Relaxed crystal structures

Ca3VO6 (Cmc21), relaxed in r2SCAN:
{"group": "Cmc2_1", "cell": {"a": 9.309, "b": 11.711, "c": 5.176}, "sites": [["Ca", "4a", 0, 0.1013, 0], ["Ca", "8b", 0.1938, 0.3928, 0.0354], ["V", "4a", 0, 0.3042, 0.5804], ["O", "4a", 0, 0.2935, 0.2478], ["O", "4a", 0, 0.4414, 0.6922], ["O", "8b", 0.1458, 0.2414, 0.7206], ["O", "8b", 0.1634, 0.0103, 0.2686]]}

Ba3VO6 (Cmc21), relaxed in r2SCAN:
{"group": "Cmc2_1", "cell": {"a": 10.477, "b": 13.16, "c": 5.738}, "sites": [["Ba", "4a", 0, 0.107, 0], ["Ba", "8b", 0.1944, 0.3898, 0.0291], ["V", "4a", 0, 0.3044, 0.5707], ["O", "4a", 0, 0.295, 0.2711], ["O", "4a", 0, 0.4274, 0.6685], ["O", "8b", 0.1314, 0.2468, 0.6913], ["O", "8b", 0.1617, 0.0075, 0.267]]}

Sr3MoO6 (Cmc21), relaxed in r2SCAN:
{"group": "Cmc2_1", "cell": {"a": 9.723, "b": 12.066, "c": 6.206}, "sites": [["Sr", "4a", 0, 0.085, 0], ["Sr", "8b", 0.2173, 0.398, -0.0074], ["Mo", "4a", 0, 0.3272, 0.4878], ["O", "4a", 0, 0.2866, 0.2107], ["O", "4a", 0, 0.4735, 0.5056], ["O", "8b", 0.1461, 0.2756, 0.6239], ["O", "8b", 0.1629, -0.0032, 0.248]]}

Sr3VO5F (Cm), no spin, relaxed in r2SCAN:
{"group": "Cm", "cell": {"a": 11.977, "b": 9.544, "c": 5.767, "beta": 89.49}, "sites": [["Sr", "2a", 0.1039, 0, 0], ["Sr", "2a", 0.8975, 0, 0.4489], ["Sr", "4b", 0.397, 0.1938, 0.0143], ["Sr", "4b", 0.605, 0.1967, 0.4938], ["V", "2a", 0.3072, 0, 0.5543], ["V", "2a", 0.6914, 0, 0.042], ["O", "2a", 0.2937, 0, 0.2548], ["O", "2a", 0.707, 0, 0.7444], ["O", "2a", 0.444, 0, 0.6435], ["O", "2a", 0.555, 0, 0.1362], ["O", "4b", 0.2463, 0.1421, 0.6841], ["O", "4b", 0.7517, 0.1415, 0.1742], ["O", "4b", 0.009, 0.1644, 0.2396], ["F", "4b", 0.9882, 0.1547, 0.74]]}

Ca3NbO6 (Cmc21), relaxed in r2SCAN:
{"group": "Cmc2_1", "cell": {"a": 9.333, "b": 11.753, "c": 5.365}, "sites": [["Ca", "4a", 0, 0.0998, 0], ["Ca", "8b", 0.1936, 0.3954, 0.034], ["Nb", "4a", 0, 0.304, 0.5709], ["O", "4a", 0, 0.2911, 0.2229], ["O", "4a", 0, 0.4505, 0.6964], ["O", "8b", 0.1543, 0.2378, 0.727], ["O", "8b", 0.1631, 0.012, 0.2675]]}
